Relaxed structures: LiZn2GaSe4

In LiZn2GaSe4, a fraction x of the Zn atoms was replaced by Cd. Every composition used one cell of 8 atoms with 2 of these sites, and the atoms and the lattice relaxed.

LiZn2GaSe4 (I-42m), relaxed in PBEsol (GPAW):
{"group": "I-42m", "cell": {"a": 5.714, "c": 11.128}, "sites": [["Ga", "2b", 0, 0, 0.5], ["Li", "2a", 0, 0, 0], ["Se", "8i", 0.2447, 0.2447, 0.626], ["Zn", "4d", 0, 0.5, 0.25]]}

LiZn2GaSe4 (I-42m), relaxed in PBEsol+U (VASP):
{"group": "I-42m", "cell": {"a": 5.666, "c": 11.049}, "sites": [["Ga", "2b", 0, 0, 0.5], ["Li", "2a", 0, 0, 0], ["Se", "8i", 0.2445, 0.2445, 0.6273], ["Zn", "4d", 0, 0.5, 0.25]]}

LiZnCdGaSe4 (I-4), relaxed in PBEsol+U (VASP):
{"group": "I-4", "cell": {"a": 5.845, "c": 11.154}, "sites": [["Cd", "2d", 0, 0.5, 0.75], ["Ga", "2b", 0, 0, 0.5], ["Li", "2a", 0, 0, 0], ["Se", "8g", 0.2259, 0.7419, 0.3794], ["Zn", "2c", 0, 0.5, 0.25]]}

LiZnCdGaSe4 (I-4), relaxed in r2SCAN (GPAW):
{"group": "I-4", "cell": {"a": 5.902, "c": 11.235}, "sites": [["Cd", "2d", 0, 0.5, 0.75], ["Ga", "2b", 0, 0, 0.5], ["Li", "2a", 0, 0, 0], ["Se", "8g", 0.2263, 0.7453, 0.38], ["Zn", "2c", 0, 0.5, 0.25]]}

LiCd2GaSe4 (I-42m), relaxed in PBEsol+U (VASP):
{"group": "I-42m", "cell": {"a": 5.985, "c": 11.448}, "sites": [["Cd", "4d", 0, 0.5, 0.25], ["Ga", "2b", 0, 0, 0.5], ["Li", "2a", 0, 0, 0], ["Se", "8i", 0.2405, 0.2405, 0.6137]]}
